Relaxed structures: amorphous Ta0.7Sc0.3O1.6N0.4 on GaN

The learned potential PET-MAD made the insulator by melting and quenching. DFT then relaxed each cell, the stacks only partly.

A cell of the glass alone (N13O53Sc10Ta23), relaxed in r2SCAN:
99
Lattice="11.3842 0.2786 -0.1553 0.2786 11.5099 -0.0002 -0.1553 -0.0002 11.3916" pbc="T T T"
Ta 7.037 6.317 -0.054
N 3.827 3.557 0.242
N 6.161 4.596 0.25
O 2.822 7.258 0.193
O 8.024 8.114 0.178
Ta 4.734 8.487 0.226
O 6.016 9.87 0.217
N 10.92 7.118 0.512
O 1.293 4.867 0.644
Ta 2.451 10.562 0.911
O 9.347 9.852 1.018
N 3.243 0.58 1.105
Ta 9.549 7.816 1.545
O 8.189 6.266 1.572
O 5.278 7.31 1.643
Ta 4.971 4.152 1.824
O 10.153 4.236 1.786
O 3.435 9.16 1.765
O 10.146 1.108 1.861
Ta 0.137 5.28 2.259
Sc 3.238 7.13 2.367
Ta 9.958 10.965 2.502
O 5.08 2.432 2.648
O 3.685 5.19 2.595
O 1.521 10.805 2.633
Ta 4.222 0.776 2.708
O 10.658 9.038 2.809
Sc 10.769 2.673 2.943
O 1.314 6.927 2.851
O 5.764 11.011 2.864
O 6.41 4.862 2.989
Sc 8.526 4.936 3.047
N 10.169 6.565 3.168
O 8.299 11.076 3.298
O 0.808 4.108 3.617
O 6.74 8.429 3.855
Sc 5.921 6.605 4.063
O 3.126 0.489 4.247
O 3.83 7.377 4.245
O 10.793 11.158 4.231
O 9.372 3.185 4.284
Ta 0.389 7.789 4.389
Ta 6.93 10.168 4.357
O 0.474 1.503 4.495
Ta 1.429 11.257 4.509
O 7.891 6.026 4.677
N 1.246 9.307 5.161
O 1.329 6.472 5.456
O 10.239 8.167 5.525
O 5.543 10.884 5.569
Sc 1.101 4.397 5.654
O 10.47 5.065 5.845
Ta 9.301 6.498 5.794
O 4.724 2.227 5.867
N 8.014 9.99 5.919
O 5.311 6.371 5.99
Ta 3.474 6.708 5.998
Sc 9.995 10.403 5.995
Ta 9.964 2.7 6.13
N 3.047 4.784 6.342
Ta 3.822 0.57 6.373
O 9.741 0.912 6.359
N 2.201 11.521 6.424
N 0.401 2.67 6.969
Ta 4.192 3.537 7.222
O 3.075 8.053 7.221
Sc 1.783 9.604 7.268
O 8.47 6.338 7.377
Sc 6.699 10.575 7.375
O 8.852 3.273 7.493
O 11.164 9.986 7.574
N 3.164 1.919 7.783
O 4.724 11.127 7.946
O 7.242 0.728 8.044
Ta 1.377 1.443 8.08
N 5.738 4.079 8.227
Sc 7.704 4.657 8.38
O 1.461 11.146 8.873
O 3.508 4.054 9.177
O 6.639 9.85 9.242
O 10.024 0.819 9.359
Ta 8.156 1.393 9.484
Ta 11.169 10.587 9.467
O 1.348 5.537 9.591
O 9.433 9.75 9.678
O 1.329 2.39 9.849
O 0.668 8.399 9.842
O 7.409 3.089 9.891
O 7.957 5.798 10.008
Sc 5.066 11.145 10.03
Ta 5.25 3.436 10.134
O 5.062 1.603 10.153
O 5.44 7.315 10.419
Ta 2.137 3.925 10.555
O 3.449 9.908 10.696
Ta 7.864 9.94 10.731
Ta 0.99 6.881 10.829
N 7.542 0.325 10.893
O 0.617 10.573 11.357

A cell of the glass alone (N13O53Sc10Ta23), relaxed in r2SCAN:
99
Lattice="10.8926 0.2195 0.1846 0.2195 11.2239 -0.2603 0.1846 -0.2603 11.0223" pbc="T T T"
N 2.982 3.424 0.168
O 8.356 2.544 0.303
O 10.276 4.042 0.295
N 5.135 6.952 0.334
N 7.573 5.543 0.414
O 8.378 9.191 0.394
N 3.602 9.391 0.648
Ta 0.407 5.439 0.705
O 0.843 9.779 0.904
Ta 8.663 7.061 1.172
Ta 5.374 8.539 1.272
O 2.213 1.193 1.447
Ta 8.384 4.094 1.424
O 1.606 6.846 1.377
Ta 2.554 10.557 1.822
N 6.35 10.48 1.85
Ta 2.875 3.254 1.965
O 7.082 7.933 2.09
O 1.118 4.146 2.202
N 9.565 5.69 2.236
O 9.585 8.42 2.433
Ta 8.131 9.835 2.402
O 9.538 11.154 2.42
O 6.926 3.905 2.615
O 3.933 4.743 2.556
Sc 0.61 8.172 2.597
N 4.642 2.27 2.686
O 9.526 3.141 3.009
O 4.472 8.107 2.987
O 3.893 11.005 3.082
Ta 5.433 0.625 3.279
O 1.675 9.71 3.331
Ta 5.333 3.925 3.663
Ta 9.55 1.452 3.827
O 7.377 1.074 3.857
Sc 10.535 4.828 3.946
O 0.457 1.046 4.057
O 7.801 9.462 4.188
O 5.847 5.74 4.414
O 10.963 7.184 4.421
Ta 4.876 7.299 4.617
O 1.279 4.794 4.778
O 3.676 3.674 4.947
O 5.396 0.491 5.227
O 6.119 2.994 5.205
Sc 1.544 -0.058 5.527
N 9.056 1.785 5.706
N 3.347 6.73 5.666
O 9.686 4.336 5.833
N 5.703 8.587 5.751
Ta 7.188 1.372 5.897
O 8.357 7.057 5.89
O 9.665 9.308 5.976
Ta 2.564 4.827 6.069
Ta 10.291 7.613 6.099
Ta 7.598 8.993 6.089
O 3.133 0.834 6.183
O 2.847 9.475 6.214
Sc 4.635 10.471 6.261
O 7.486 10.853 6.432
Sc 4.403 2.406 6.504
O 0.408 0.871 6.826
Ta 10.532 2.789 6.925
O 0.849 8.016 7.049
O 1.319 3.57 7.088
Sc 8.407 5.378 7.119
Ta 2.752 7.813 7.202
O 3.913 4.105 7.35
O 6.255 1.973 7.485
O 2.126 5.989 7.746
O 9.99 6.378 7.678
O 7.703 8.685 8.036
O 5.18 10.716 8.147
N 9.524 2.979 8.497
O 6.999 5.512 8.555
O 3.997 8.231 8.644
O 3.779 1.996 8.835
Sc 2.818 3.985 9.019
Sc 0.378 6.677 8.955
O 10.11 9.22 9.31
Sc 5.922 1.441 9.427
O 1.697 8.03 9.638
Ta 8.169 9.567 9.639
N 2.494 10.647 9.619
O 7.54 0.101 9.736
O 1.19 2.158 9.668
O 4.184 5.348 9.653
Ta 4.49 9.861 9.691
Ta 6.087 5.142 10.13
O 1.583 5.272 10.09
Ta 0.803 9.754 10.08
Ta 10.129 2.255 10.162
O 6.033 3.297 10.222
Ta 2.816 1.337 10.337
O 6.177 9.129 10.348
O 10.457 0.398 10.465
Sc 3.247 6.838 10.696
O 4.599 0.437 10.753
N 10.289 6.666 10.942

A cell of the glass alone (N13O53Sc10Ta23), relaxed in r2SCAN:
99
Lattice="10.9496 0.1479 0.1977 0.1479 11.0949 -0.1166 0.1977 -0.1166 11.2705" pbc="T T T"
O 2.095 7.375 0.104
Ta 6.472 1.55 0.237
O 8.055 9.398 0.205
O 4.887 2.538 0.284
Ta 1.939 5.572 0.514
O 8.283 6.683 0.62
Sc 5.453 9.591 0.641
O 3.481 9.814 0.647
Ta 1.687 9.187 0.651
O 0.739 0.048 0.767
N 10.604 8.948 0.923
Sc 9.478 10.677 1.105
O 2.482 3.379 1.178
O 0.359 5.168 1.421
Ta 1.411 1.772 1.577
Ta 6.696 6.906 1.6
O 6.069 0.171 1.681
O 7.469 2.165 1.724
Sc 4.387 3.975 1.854
O 6.061 5.199 1.936
O 2.893 5.797 2.143
O 8.878 4.513 2.418
O 5.771 8.467 2.435
O 1.598 8.995 2.587
O 2.692 1.097 2.778
N 10.974 2.501 2.841
O 8.575 10.939 2.864
O 5.056 2.299 3.239
Ta 10.679 4.339 3.165
O 7.872 6.869 3.222
Ta 6.933 1.126 3.361
O 3.961 4.405 3.791
Ta 7.875 5.103 3.88
O 3.562 7.693 3.963
N 1.087 4.95 4.131
Ta 2.802 5.972 4.166
N 5.509 0.052 4.311
Ta 5.404 9.113 4.305
Ta 3.808 1.004 4.365
N 7.19 3.11 4.357
Ta 1.789 9.061 4.457
O 3.463 10.117 4.466
O 7.237 9.149 4.585
O 6.111 5.57 4.687
Sc 8.956 10.063 4.78
N 0.237 10.196 4.804
Ta 5.358 3.695 4.961
N 9.411 4.604 5.032
O 8.083 0.932 5.14
O 1.312 7.297 5.082
O 2.213 1.007 5.672
O 4.242 2.331 5.678
Ta 8.727 2.692 5.744
O 3.576 5.628 5.944
O 5.168 8.268 5.923
O 10.441 1.964 6.006
Sc 11.06 5.849 6.008
O 9.402 8.432 6.067
Ta 0.665 0.375 6.337
Sc 5.578 6.436 6.53
O 5.793 4.192 6.734
O 1.847 9.576 6.716
O 1.135 4.588 7.233
O 7.42 6.471 7.179
O 8.187 2.866 7.465
Ta 8.647 7.774 7.588
Sc 3.056 5.099 7.826
O 10.033 6.255 7.832
O 5.659 1.192 7.87
O 7.263 9.078 8.128
O 1.978 6.897 8.209
Ta 2.462 8.681 8.243
O 8.666 0.152 8.281
N 0.434 0.725 8.306
O 4.254 9.322 8.271
Sc 6.215 3.18 8.417
O 4.593 6.465 8.437
O 4.224 3.707 8.803
Ta 5.005 11.027 8.772
Ta 11.098 5.163 9.078
Sc 9.246 1.836 9.181
N 9.488 8.556 9.284
O 10.126 3.697 9.417
N 3.316 0.888 9.518
Ta 8.212 10.079 9.484
O 6.685 4.849 9.666
Ta 1.468 0.406 9.837
N 1.733 9.493 9.803
O 7.363 2.278 9.948
O 1.913 4.603 9.899
Ta 5.319 5.925 10.094
N 6.285 10.806 10.226
Sc 3.302 2.918 10.345
O 10.876 6.395 10.519
O 8.987 0.495 10.829
O 1.305 2.046 10.858
Ta 9.687 7.803 11.089
O 4.091 4.922 11.221
N 5.901 7.366 11.215

A cell of the glass alone (N13O53Sc10Ta23), relaxed in r2SCAN:
99
Lattice="11.2159 0.2899 -0.1265 0.2899 11.4709 -0.1537 -0.1265 -0.1537 10.9193" pbc="T T T"
O 6.913 9.671 -0.024
Ta 6.687 0.179 0.243
O 4.966 11.149 0.205
Ta 4.511 6.225 0.256
Ta 3.973 1.509 0.448
O 1.321 4.44 0.432
O 6.055 5.199 0.468
O 8.918 4.389 0.554
Ta 7.541 7.904 0.829
O 8.289 0.388 1.073
N 0.578 8.576 1.076
O 2.318 0.788 1.217
N 5.791 1.733 1.164
O 9.077 8.996 1.174
O 3.459 3.191 1.31
O 5.572 7.869 1.464
O 10.686 1.623 1.595
Ta 2.025 7.4 1.69
Ta 2.146 4.239 2.142
N 3.531 5.91 2.109
O 8.005 6.715 2.214
Ta 10.463 9.505 2.298
O 0.854 6.033 2.352
Sc 8.931 4.992 2.465
Ta 1.036 0.854 2.571
Sc 8.96 1.551 2.574
O 3.191 8.804 2.577
O 7.918 3.383 2.847
O 0.85 10.411 2.795
Sc 6.043 2.568 3.087
Ta 5.017 8.641 3.217
O 9.608 10.964 3.249
N 1.456 2.751 3.262
O 6.539 9.826 3.277
O 10.511 8.105 3.511
O 10.536 4.913 3.846
N 4.479 3.769 3.935
O 7.432 1.208 4.038
O 2.199 0.337 4.135
O 4.924 1.044 4.095
O 5.272 7.057 4.073
Ta 3.96 5.502 4.208
N 10.427 1.733 4.326
O 2.062 5.05 4.258
Ta 0.519 6.463 4.403
Sc 2.154 9.815 4.393
Ta 6.602 11.329 4.542
Sc 3.128 2.007 4.728
O 4.376 9.778 4.729
N 1.911 7.648 4.794
Ta 0.034 3.059 4.952
Ta 10.086 11.512 5.115
O 0.318 10.173 5.492
O 8.364 10.678 5.548
O 1.564 2.705 6.016
O 4.301 5.721 6.086
N 11.289 6.7 6.184
N 10.037 3.99 6.445
N 6.051 11.372 6.409
O 3.188 0.775 6.506
O 2.782 9.213 6.671
Ta 4.239 10.604 6.68
O 9.719 1.198 6.875
O 7.216 2.486 7.017
Ta 1.685 7.6 6.958
O 8.537 6.864 7.171
O 4.176 3.203 7.43
Ta 9.998 5.78 7.373
Ta 8.893 2.855 7.631
Sc 7.602 10.483 7.556
Ta 4.193 5.027 7.828
Sc 2.266 1.955 7.935
N 2.522 6.239 7.966
O 6.372 9.007 8.082
O 9.543 10.521 8.123
O 0.882 0.569 8.272
Sc 5.701 1.945 8.306
O 5.948 5.407 8.291
Sc 6.931 7.167 8.369
O 0.736 8.394 8.429
O 4.286 10.678 8.475
O 8.737 4.569 8.617
O 1.545 3.64 8.685
Ta 10.436 0.383 8.822
O 11.024 6.063 8.983
O 6.694 0.336 9.288
O 9.52 1.969 9.27
O 3.823 1.733 9.543
O 6.708 3.077 9.588
Ta 1.531 5.187 9.661
Sc 4.889 9.384 9.844
O 3.665 4.844 9.854
O 4.922 7.338 9.888
Ta 7.521 4.639 10.247
N 7.749 6.721 10.21
Ta 1.179 8.937 10.212
O 2.87 9.458 10.314
O 0.206 10.58 10.274
N 2.258 6.898 10.796

A cell of the glass alone (N13O53Sc10Ta23), relaxed in r2SCAN:
99
Lattice="11.3761 -0.2016 0.0775 -0.2016 10.8414 0.0977 0.0775 0.0977 10.9185" pbc="T T T"
Ta 5.813 4.103 0.208
O 5.695 8.322 0.246
O 0.218 8.559 0.466
O 1.003 2.578 0.579
Ta 9.528 4.965 0.648
Sc 1.689 4.572 0.654
O 9.472 3.163 1.124
O -0.039 5.538 1.086
O 5.209 5.724 1.069
O 2.52 6.397 1.127
Ta 4.19 7.333 1.127
Ta 9.738 8.776 1.193
Ta 1.128 0.935 1.331
O 10.45 10.633 1.319
O 6.141 2.679 1.357
Ta 6.725 9.482 1.462
O 7.739 0.562 1.606
O 8.719 5.829 2.115
Sc 9.61 1.5 2.22
Sc 0.871 7.281 2.172
O 2.726 0.723 2.322
O 2.274 3.953 2.45
O 5.258 10.58 2.375
N 7.985 8.621 2.522
O 2.04 8.869 2.506
N 10.374 7.852 2.754
N 4.594 8.033 2.847
Ta 3.446 9.956 3.047
O 0.038 1.437 3.088
Sc 6.473 1.565 3.264
O 8.334 2.112 3.584
Ta 8.876 6.959 3.647
O 6.948 6.766 3.979
N 1.138 6.218 4.066
Ta 2.25 4.489 4.162
O 9.092 5.07 4.404
O 6.394 3.371 4.525
O 3.91 5.59 4.514
Ta 5.244 7.073 4.543
O 6.398 0.294 4.782
O 3.649 3.137 4.756
N 3.302 10.055 4.878
Sc 0.176 1.714 5.131
Ta 8.395 3.542 5.096
O 1.102 3.428 5.153
O 9.949 7.217 5.388
O 9.897 2.549 5.537
Ta 0.469 7.013 5.635
Ta 4.945 3.978 5.762
N 8.295 9.336 5.816
N 5.516 8.349 5.906
N 0.4 9.08 5.88
O 5.774 5.722 6.073
Ta 6.542 9.984 6.245
O 2.39 7.552 6.34
Ta 2.239 9.543 6.359
O 1.738 0.623 6.521
O 10.495 0.282 6.687
Ta 9.909 9.108 6.735
O 7.897 4.082 6.818
O 5.522 2.6 6.904
O 0.574 5.703 7
O 7.585 0.927 7.319
N 3.627 4.519 7.409
Sc 5.981 6.994 7.602
O 5.139 10.583 7.623
Ta 9.268 0.979 8.037
Sc 2.61 6.416 8.013
O 9.741 7.615 7.998
O 9.821 2.785 8.184
Sc -0.004 4.293 8.331
N 2.754 9.804 8.333
Ta 1.886 0.692 8.422
Ta 5.529 1.434 8.379
O 1.281 2.597 8.396
O 6.717 8.738 8.453
O 9.103 9.838 8.52
O 7.553 6.361 8.745
O 4.352 7.268 8.667
N 3.683 1.651 8.813
Sc 8.182 4.334 8.754
Ta 3.043 3.535 8.859
O 0.285 10.277 8.97
O 1.311 7.465 9.104
Ta 8.416 8.061 9.272
Sc 4.782 9.253 9.306
O 1.696 4.857 9.463
N 6.54 2.962 9.553
O 9.984 4.888 9.634
O 8.88 1.17 9.946
Ta 1.531 9.037 9.961
N 6.059 0.283 10.09
O 4.028 4.053 10.473
O 1.919 0.256 10.65
Ta 7.242 1.5 10.79
O 9.365 7.327 10.834
O 3.31 8.782 10.823
O 7.64 4.881 10.861
O 8.177 9.459 10.939

A periodic stack with two interfaces, and hydrogen caps where the channel is cut (Ga120H18N136O64Sc11Ta25), relaxed in r2SCAN:
374
Lattice="9.5674 5.5237 0 -9.5674 5.5237 0 0 0 46.6706" pbc="T T T"
Ga -1.607 2.748 -0.004
Ga 4.793 2.786 0.034
Ga -1.591 8.277 0.035
Ga 1.567 8.291 0.004
Ga 1.576 2.767 0.127
Ga -3.152 5.496 0.072
Ga 0.013 5.539 0.082
Ga 4.738 8.299 0.146
N 3.196 1.867 0.642
N -7.923 4.637 0.552
N 4.812 4.632 0.621
N -3.187 7.354 0.634
N 6.358 7.352 0.614
N -1.575 10.131 0.603
N -0.018 1.839 0.687
N -4.783 4.632 0.679
N -1.561 4.579 0.666
N 1.631 4.627 0.658
N -0.01 7.381 0.69
N 3.149 7.367 0.684
Ga -7.96 4.612 2.547
Ga -0.008 1.838 2.613
Ga -4.791 4.614 2.608
Ga -1.589 4.594 2.61
Ga 1.604 4.61 2.605
Ga 4.789 4.613 2.578
Ga 7.975 4.609 2.571
Ga -6.374 7.36 2.594
Ga -3.188 7.364 2.598
Ga 0 7.371 2.617
Ga 3.176 7.361 2.616
Ga 6.38 7.357 2.582
N 0 0 3.237
N -4.784 2.762 3.237
N -1.595 2.762 3.237
N 1.595 2.762 3.237
N 4.784 2.762 3.237
N -6.378 5.524 3.237
N -3.189 5.524 3.237
N 0 5.524 3.237
N 3.189 5.524 3.237
N 6.378 5.524 3.237
N -1.595 8.286 3.237
N 1.595 8.286 3.237
Ga 0 0 5.194
Ga -4.784 2.762 5.194
Ga -1.595 2.762 5.194
Ga 1.595 2.762 5.194
Ga 4.784 2.762 5.194
Ga -6.378 5.524 5.194
Ga -3.189 5.524 5.194
Ga 0 5.524 5.194
Ga 3.189 5.524 5.194
Ga 6.378 5.524 5.194
Ga -1.595 8.286 5.194
Ga 1.595 8.286 5.194
N -3.189 1.841 5.835
N 0 1.841 5.835
N 3.189 1.841 5.835
N -7.973 4.603 5.835
N -4.784 4.603 5.835
N -1.595 4.603 5.835
N 1.595 4.603 5.835
N 4.784 4.603 5.835
N 7.973 4.603 5.835
N -3.189 7.365 5.835
N 0 7.365 5.835
N 3.189 7.365 5.835
Ga -3.189 1.841 7.792
Ga 0 1.841 7.792
Ga 3.189 1.841 7.792
Ga -7.973 4.603 7.792
Ga -4.784 4.603 7.792
Ga -1.595 4.603 7.792
Ga 1.595 4.603 7.792
Ga 4.784 4.603 7.792
Ga 7.973 4.603 7.792
Ga -3.189 7.365 7.792
Ga 0 7.365 7.792
Ga 3.189 7.365 7.792
N 0 0 8.432
N -4.784 2.762 8.432
N -1.595 2.762 8.432
N 1.595 2.762 8.432
N 4.784 2.762 8.432
N -6.378 5.524 8.432
N -3.189 5.524 8.432
N 0 5.524 8.432
N 3.189 5.524 8.432
N 6.378 5.524 8.432
N -1.595 8.286 8.432
N 1.595 8.286 8.432
Ga 0 0 10.389
Ga -4.784 2.762 10.389
Ga -1.595 2.762 10.389
Ga 1.595 2.762 10.389
Ga 4.784 2.762 10.389
Ga -6.378 5.524 10.389
Ga -3.189 5.524 10.389
Ga 0 5.524 10.389
Ga 3.189 5.524 10.389
Ga 6.378 5.524 10.389
Ga -1.595 8.286 10.389
Ga 1.595 8.286 10.389
N -3.189 1.841 11.029
N 0 1.841 11.029
N 3.189 1.841 11.029
N -7.973 4.603 11.029
N -4.784 4.603 11.029
N -1.595 4.603 11.029
N 1.595 4.603 11.029
N 4.784 4.603 11.029
N 7.973 4.603 11.029
N -3.189 7.365 11.029
N 0 7.365 11.029
N 3.189 7.365 11.029
H -3.189 1.841 12.049
H 0 1.841 12.049
H 3.189 1.841 12.049
H -7.973 4.603 12.049
H -1.595 4.603 12.049
H 4.784 4.603 12.049
H -3.189 7.365 12.049
H 0 7.365 12.049
H 3.189 7.365 12.049
H -3.189 1.841 16.009
H 0 1.841 16.009
H 3.189 1.841 16.009
H -7.973 4.603 16.009
H -1.595 4.603 16.009
H 4.784 4.603 16.009
H -3.189 7.365 16.009
H 0 7.365 16.009
H 3.189 7.365 16.009
N -3.189 1.841 17.029
N 0 1.841 17.029
N 3.189 1.841 17.029
N -7.973 4.603 17.029
N -4.784 4.603 17.029
N -1.595 4.603 17.029
N 1.595 4.603 17.029
N 4.784 4.603 17.029
N 7.973 4.603 17.029
N -3.189 7.365 17.029
N 0 7.365 17.029
N 3.189 7.365 17.029
Ga 0 0 17.669
Ga -4.784 2.762 17.669
Ga -1.595 2.762 17.669
Ga 1.595 2.762 17.669
Ga 4.784 2.762 17.669
Ga -6.378 5.524 17.669
Ga -3.189 5.524 17.669
Ga 0 5.524 17.669
Ga 3.189 5.524 17.669
Ga 6.378 5.524 17.669
Ga -1.595 8.286 17.669
Ga 1.595 8.286 17.669
N 0 0 19.626
N -4.784 2.762 19.626
N -1.595 2.762 19.626
N 1.595 2.762 19.626
N 4.784 2.762 19.626
N -6.378 5.524 19.626
N -3.189 5.524 19.626
N 0 5.524 19.626
N 3.189 5.524 19.626
N 6.378 5.524 19.626
N -1.595 8.286 19.626
N 1.595 8.286 19.626
Ga -3.189 1.841 20.266
Ga 0 1.841 20.266
Ga 3.189 1.841 20.266
Ga -7.973 4.603 20.266
Ga -4.784 4.603 20.266
Ga -1.595 4.603 20.266
Ga 1.595 4.603 20.266
Ga 4.784 4.603 20.266
Ga 7.973 4.603 20.266
Ga -3.189 7.365 20.266
Ga 0 7.365 20.266
Ga 3.189 7.365 20.266
N -3.189 1.841 22.223
N 0 1.841 22.223
N 3.189 1.841 22.223
N -7.973 4.603 22.223
N -4.784 4.603 22.223
N -1.595 4.603 22.223
N 1.595 4.603 22.223
N 4.784 4.603 22.223
N 7.973 4.603 22.223
N -3.189 7.365 22.223
N 0 7.365 22.223
N 3.189 7.365 22.223
Ga 0 0 22.863
Ga -4.784 2.762 22.863
Ga -1.595 2.762 22.863
Ga 1.595 2.762 22.863
Ga 4.784 2.762 22.863
Ga -6.378 5.524 22.863
Ga -3.189 5.524 22.863
Ga 0 5.524 22.863
Ga 3.189 5.524 22.863
Ga 6.378 5.524 22.863
Ga -1.595 8.286 22.863
Ga 1.595 8.286 22.863
N 0 0 24.82
N -4.784 2.762 24.82
N -1.595 2.762 24.82
N 1.595 2.762 24.82
N 4.784 2.762 24.82
N -6.378 5.524 24.82
N -3.189 5.524 24.82
N 0 5.524 24.82
N 3.189 5.524 24.82
N 6.378 5.524 24.82
N -1.595 8.286 24.82
N 1.595 8.286 24.82
Ga -3.189 1.845 25.467
Ga -0.005 1.842 25.474
Ga 3.182 1.849 25.464
Ga -4.784 4.597 25.487
Ga -1.6 4.599 25.461
Ga 1.598 4.603 25.472
Ga 4.785 4.609 25.477
Ga 7.966 4.599 25.459
Ga -3.189 7.367 25.454
Ga -0.003 7.372 25.479
Ga 3.199 7.364 25.47
Ga 1.592 10.124 25.451
N -3.186 1.848 27.404
N -0.029 1.828 27.432
N 3.154 1.87 27.416
N -1.619 4.596 27.399
N 1.581 4.601 27.413
N 4.795 4.617 27.432
N 7.943 4.59 27.399
N -3.204 7.371 27.377
N 3.227 7.358 27.393
N 1.579 10.121 27.376
N -4.793 4.597 27.466
N -0.017 7.384 27.454
Ga 4.763 2.774 28.013
Ga -6.397 5.547 28.009
Ga -3.19 5.539 28.04
Ga -0.019 5.529 27.999
Ga 6.378 5.548 28.047
Ga 1.635 8.258 28.038
Ga -0.03 11.024 27.99
Ga -1.621 2.762 28.075
Ga 1.56 2.766 28.081
Ga 3.181 5.516 28.091
Ga -1.636 8.288 28.079
Ga 4.805 8.266 28.113
O -0.214 5.394 29.83
O -6.726 5.62 29.817
O -4.758 8.189 29.839
O 1.163 2.841 29.899
O -1.667 2.865 29.946
O 3.191 5.568 29.878
O -3.181 5.845 29.857
O 6.731 5.752 29.897
N 1.95 8.349 29.894
O -1.972 8.421 29.934
O -0.087 10.683 29.85
O 5.064 8.063 29.96
Ta 1.637 9.991 30.642
Ta -0.026 3.888 30.839
Ta -3.481 7.364 30.878
Sc 3.42 7.059 30.968
Ta 7.79 4.712 31.107
Ta -3.073 2.097 31.365
O 0.011 9.377 31.959
O -4.884 6.554 32.094
O 5.116 6.657 32.08
O 1.043 4.605 32.205
N 7.786 6.238 32.245
N -3.2 9.194 32.156
O -1.335 3.387 32.343
N -6.964 4.146 32.39
O -2.226 6.627 32.414
O -3.809 3.675 32.478
Ta -5.208 4.875 32.832
O 2.338 7.015 32.882
Ta 1.101 8.506 33.291
Ta 5.216 3.85 33.708
O 0.084 6.887 33.719
O 3.33 4.269 33.777
Ta 1.748 5.343 33.904
Ta -1.887 7.296 34.066
Ta -1.513 3.817 34.196
Sc 7.756 5.749 34.278
O -1.007 9.174 34.341
O -5.202 5.101 34.636
O 5.931 5.229 34.641
N 0.238 4.218 34.686
N -3.691 7.861 34.712
O 1.477 9.201 34.976
N -1.681 2.169 35.13
N -2.058 5.575 35.167
N 1.674 6.045 35.754
Sc -4.122 6.214 35.891
Ta -0.001 9.298 36.237
Ta -0.061 5.557 36.304
O 8.416 5.404 36.383
N -0.455 7.528 36.646
O 6.111 7.327 37
Ta -1.507 1.695 37.088
O -0.736 3.52 37.343
O -4.969 6.915 37.417
O 2.468 3.465 37.622
N 1.282 9.557 37.646
O 0.509 1.429 37.874
O 3.477 7.094 37.954
Sc 1.574 7.356 37.997
O 0.569 5.416 38.174
Ta 0.918 3.381 38.511
Ta 5.18 6.616 38.511
Sc 4.237 2.826 38.598
O 5.025 4.795 38.614
Ta -7.985 5.466 38.899
O 7.347 6.658 38.947
O 2.478 1.854 39.675
N -6.655 4.507 39.984
O -1.453 6.333 40.02
O -4.008 7.632 40.024
O 1.131 7.576 40.118
O 4.91 7.711 40.122
O -0.026 2.406 40.193
O 1.534 4.334 40.245
O -3.656 4.808 40.159
N 0.241 10.511 40.152
Sc -1.325 0.787 40.692
Ta -5.076 3.853 40.934
Sc 0.235 5.866 40.892
Ta -3.037 6.475 41.003
Ta 1.173 9.135 41.209
Ta 1.585 2.587 41.277
O 6.848 5.425 42.047
O 2.821 8.973 42.312
O 1.132 1.099 42.401
O 3.212 2.896 42.45
N -4.542 5.615 42.362
O -1.343 1.898 42.453
O -1.276 6.209 42.494
N -0.249 8.854 42.499
O 0.586 3.649 42.626
O -3.424 7.904 42.601
O -4.28 2.934 42.661
O 1.423 6.414 42.729
Sc -2.378 9.51 43.34
Sc 6.554 6.986 43.38
Ta -5.129 7.357 43.396
Ta -0.245 7.268 43.666
Ta 0.017 1.903 43.833
Sc 2.951 7.517 43.783
Ta -4.542 4.533 43.992
Sc 1.624 4.698 43.973
O 6.535 5.424 44.717
N -5.832 5.835 44.672
O 0.055 0.307 44.814
O -1.615 2.494 44.826
O 3.179 5.703 44.792
O -1.526 8.134 44.847
O 1.401 8.101 44.834
O 4.851 2.893 44.869
O -3.061 5.095 44.926
O 0.123 5.639 44.92
O 1.344 2.882 44.953
O 4.432 8.392 44.981
Ga -6.316 5.596 46.53
Ga 0.02 0.019 46.64
Ga 6.404 5.514 46.564
Ga 3.227 5.556 46.658
